Relaxed crystal structures

CuFe5N4 (P4/mmm), relaxed in r2SCAN:
{"group": "P4/mmm", "cell": {"a": 2.858, "c": 12.119}, "sites": [["Cu", "1a", 0, 0, 0], ["Fe", "1d", 0.5, 0.5, 0.5], ["Fe", "2g", 0, 0, 0.3654], ["Fe", "2h", 0.5, 0.5, 0.1708], ["N", "2g", 0, 0, 0.1557], ["N", "2h", 0.5, 0.5, 0.3406]]}

CuFe5N4 (P-4m2), relaxed in r2SCAN:
{"group": "P-4m2", "cell": {"a": 3.093, "c": 11.602}, "sites": [["Fe", "1a", 0, 0, 0], ["N", "2g", 0, 0.5, 0.0978], ["Fe", "2f", 0.5, 0.5, 0.194], ["N", "2g", 0, 0.5, 0.7078], ["Fe", "2e", 0, 0, 0.3852], ["Cu", "1c", 0.5, 0.5, 0.5]]}

CuFe5N4 (P1), relaxed in r2SCAN:
{"group": "P1", "cell": {"a": 8.173, "b": 8.18, "c": 8.182, "alpha": 109.74, "beta": 108.95, "gamma": 109.02}, "sites": [["Cu", "1a", 0, 0, 0], ["Cu", "1a", 0.1934, 0.2555, 0.9457], ["Cu", "1a", 0.458, 0.7441, 0.1705], ["Cu", "1a", 0.7755, 0.9716, 0.218], ["Fe", "1a", 0.0867, 0.5306, 0.0893], ["Fe", "1a", 0.101, 0.7139, 0.8627], ["Fe", "1a", 0.1066, 0.031, 0.5708], ["Fe", "1a", 0.1327, 0.2701, 0.4098], ["Fe", "1a", 0.25, 0.9123, 0.2662], ["Fe", "1a", 0.3098, 0.7413, 0.5678], ["Fe", "1a", 0.3112, 0.4413, 0.7698], ["Fe", "1a", 0.3609, 0.0125, 0.8838], ["Fe", "1a", 0.3806, 0.4948, 0.3187], ["Fe", "1a", 0.5843, 0.4873, 0.1119], ["Fe", "1a", 0.5936, 0.1985, 0.3029], ["Fe", "1a", 0.5941, 0.2601, 0.8078], ["Fe", "1a", 0.595, 0.4453, 0.5922], ["Fe", "1a", 0.6147, 0.7686, 0.8368], ["Fe", "1a", 0.6249, 0.9711, 0.5728], ["Fe", "1a", 0.8215, 0.196, 0.0612], ["Fe", "1a", 0.8443, 0.7602, 0.5907], ["Fe", "1a", 0.8907, 0.7076, 0.0705], ["Fe", "1a", 0.9049, 0.5187, 0.3629], ["Fe", "1a", 0.9084, 0.2572, 0.6045], ["N", "1a", 0.0711, 0.9869, 0.3188], ["N", "1a", 0.1023, 0.2824, 0.1349], ["N", "1a", 0.105, 0.7686, 0.6402], ["N", "1a", 0.119, 0.4854, 0.8507], ["N", "1a", 0.349, 0.966, 0.0874], ["N", "1a", 0.3498, 0.7416, 0.3499], ["N", "1a", 0.3637, 0.2351, 0.8329], ["N", "1a", 0.3886, 0.52, 0.5816], ["N", "1a", 0.5787, 0.9929, 0.7992], ["N", "1a", 0.5988, 0.689, 0.0326], ["N", "1a", 0.6404, 0.2186, 0.571], ["N", "1a", 0.6434, 0.4908, 0.3695], ["N", "1a", 0.8228, 0.4547, 0.0869], ["N", "1a", 0.8373, 0.7167, 0.8189], ["N", "1a", 0.8578, 0.2551, 0.3437], ["N", "1a", 0.8709, 0.0069, 0.6072]]}

CuFe5N4 (P1), relaxed in r2SCAN:
{"group": "P1", "cell": {"a": 5.309, "b": 6.362, "c": 6.359, "alpha": 40.26, "beta": 53.1, "gamma": 52.91}, "sites": [["Cu", "1a", 0.57, 0.93, 0.25], ["Fe", "1a", 0.9586, 0.3357, 0.649], ["Fe", "1a", 0.2764, 0.6485, 0.9221], ["Fe", "1a", 0.4651, 0.3414, 0.643], ["Fe", "1a", 0.0722, 0.9441, 0.2373], ["Fe", "1a", 0.7532, 0.6407, -0.0393], ["N", "1a", 0.3367, 0.5267, 0.2873], ["N", "1a", 0.1769, 0.309, 0.0453], ["N", "1a", 0.7021, 0.7499, 0.6022], ["N", "1a", 0.8587, 0.995, 0.8011]]}

CuFe5N4 (C2/m), relaxed in r2SCAN:
{"group": "C2/m", "cell": {"a": 5.249, "b": 3.02, "c": 14.261, "beta": 90.92}, "sites": [["Cu", "2a", 0, 0, 0], ["Fe", "2c", 0, 0, 0.5], ["Fe", "4i", 0.3186, 0, 0.8244], ["Fe", "4i", 0.3667, 0, 0.3607], ["N", "4i", 0.0054, 0, 0.1295], ["N", "4i", 0.3045, 0, 0.6878]]}

CuFe5N4 (P-4m2), relaxed in r2SCAN:
{"group": "P-4m2", "cell": {"a": 3.085, "c": 58.341}, "sites": [["Fe", "1a", 0, 0, 0], ["Fe", "2f", 0.5, 0.5, 0.0389], ["Fe", "2e", 0, 0, 0.0779], ["Fe", "2f", 0.5, 0.5, 0.1168], ["Fe", "2e", 0, 0, 0.1558], ["Fe", "2f", 0.5, 0.5, 0.1947], ["Fe", "2e", 0, 0, 0.2336], ["Fe", "2f", 0.5, 0.5, 0.2726], ["Fe", "2e", 0, 0, 0.3115], ["Fe", "2f", 0.5, 0.5, 0.3503], ["Fe", "2e", 0, 0, 0.3881], ["Fe", "2f", 0.5, 0.5, 0.4119], ["Fe", "2e", 0, 0, 0.433], ["Cu", "2f", 0.5, 0.5, 0.4568], ["Cu", "2e", 0, 0, 0.4782], ["Cu", "1c", 0.5, 0.5, 0.5], ["N", "2g", 0, 0.5, 0.0195], ["N", "2g", 0, 0.5, 0.9416], ["N", "2g", 0, 0.5, 0.0973], ["N", "2g", 0, 0.5, 0.8637], ["N", "2g", 0, 0.5, 0.1752], ["N", "2g", 0, 0.5, 0.7858], ["N", "2g", 0, 0.5, 0.2531], ["N", "2g", 0, 0.5, 0.7079], ["N", "2g", 0, 0.5, 0.331], ["N", "2g", 0, 0.5, 0.6301]]}

CuFe5N4 (Pmm2), relaxed in r2SCAN:
{"group": "Pmm2", "cell": {"a": 3.081, "b": 3.076, "c": 58.586}, "sites": [["Fe", "1a", 0, 0, 0.0013], ["Fe", "1d", 0.5, 0.5, 0.0393], ["Fe", "1a", 0, 0, 0.0781], ["Fe", "1d", 0.5, 0.5, 0.117], ["Fe", "1a", 0, 0, 0.1559], ["Fe", "1d", 0.5, 0.5, 0.1948], ["Fe", "1a", 0, 0, 0.2336], ["Fe", "1d", 0.5, 0.5, 0.2725], ["Fe", "1a", 0, 0, 0.3114], ["Fe", "1d", 0.5, 0.5, 0.3503], ["Fe", "1a", 0, 0, 0.3892], ["Fe", "1d", 0.5, 0.5, 0.428], ["Fe", "1a", 0, 0, 0.4669], ["Fe", "1d", 0.5, 0.5, 0.5058], ["Fe", "1a", 0, 0, 0.5447], ["Fe", "1d", 0.5, 0.5, 0.5835], ["Fe", "1a", 0, 0, 0.6224], ["Fe", "1d", 0.5, 0.5, 0.6613], ["Fe", "1a", 0, 0, 0.7001], ["Fe", "1d", 0.5, 0.5, 0.7388], ["Fe", "1a", 0, 0, 0.7764], ["Fe", "1d", 0.5, 0.5, 0.7996], ["Fe", "1a", 0, 0, 0.8218], ["Fe", "1d", 0.5, 0.5, 0.8449], ["Fe", "1a", 0, 0, 0.8667], ["Cu", "1d", 0.5, 0.5, 0.8898], ["Cu", "1a", 0, 0, 0.9115], ["Cu", "1d", 0.5, 0.5, 0.9329], ["Cu", "1a", 0, 0, 0.9553], ["Cu", "1d", 0.5, 0.5, 0.9758], ["N", "1b", 0, 0.5, 0.0198], ["N", "1c", 0.5, 0, 0.0587], ["N", "1b", 0, 0.5, 0.0976], ["N", "1c", 0.5, 0, 0.1365], ["N", "1b", 0, 0.5, 0.1753], ["N", "1c", 0.5, 0, 0.2142], ["N", "1b", 0, 0.5, 0.2531], ["N", "1c", 0.5, 0, 0.292], ["N", "1b", 0, 0.5, 0.3309], ["N", "1c", 0.5, 0, 0.3697], ["N", "1b", 0, 0.5, 0.4086], ["N", "1c", 0.5, 0, 0.4475], ["N", "1b", 0, 0.5, 0.4864], ["N", "1c", 0.5, 0, 0.5252], ["N", "1b", 0, 0.5, 0.5641], ["N", "1c", 0.5, 0, 0.603], ["N", "1b", 0, 0.5, 0.6419], ["N", "1c", 0.5, 0, 0.6807], ["N", "1b", 0, 0.5, 0.7197], ["N", "1c", 0.5, 0, 0.7585]]}

CuFe5N4 (Cmc21), relaxed in r2SCAN:
{"group": "Cmc2_1", "cell": {"a": 3.093, "b": 65.393, "c": 4.368}, "sites": [["Cu", "4a", 0, 0.0125, 0], ["Cu", "4a", 0, 0.4836, 0.0029], ["Fe", "4a", 0, 0.0476, 0.4821], ["Fe", "4a", 0, 0.0714, 1.0001], ["Fe", "4a", 0, 0.1168, 0.0076], ["Fe", "4a", 0, 0.165, 0.0053], ["Fe", "4a", 0, 0.2135, 0.0047], ["Fe", "4a", 0, 0.2622, 0.0046], ["Fe", "4a", 0, 0.3108, 0.0045], ["Fe", "4a", 0, 0.3596, 0.0018], ["Fe", "4a", 0, 0.4092, -0.0109], ["Fe", "4a", 0, 0.4585, 0.4644], ["N", "4a", 0, 0.0937, 0.7412], ["N", "4a", 0, 0.1408, 0.7585], ["N", "4a", 0, 0.1893, 0.7601], ["N", "4a", 0, 0.2378, 0.7601], ["N", "4a", 0, 0.2865, 0.7601], ["N", "4a", 0, 0.3351, 0.7603], ["N", "4a", 0, 0.3839, 0.7613], ["N", "4a", 0, 0.435, 0.7778]]}
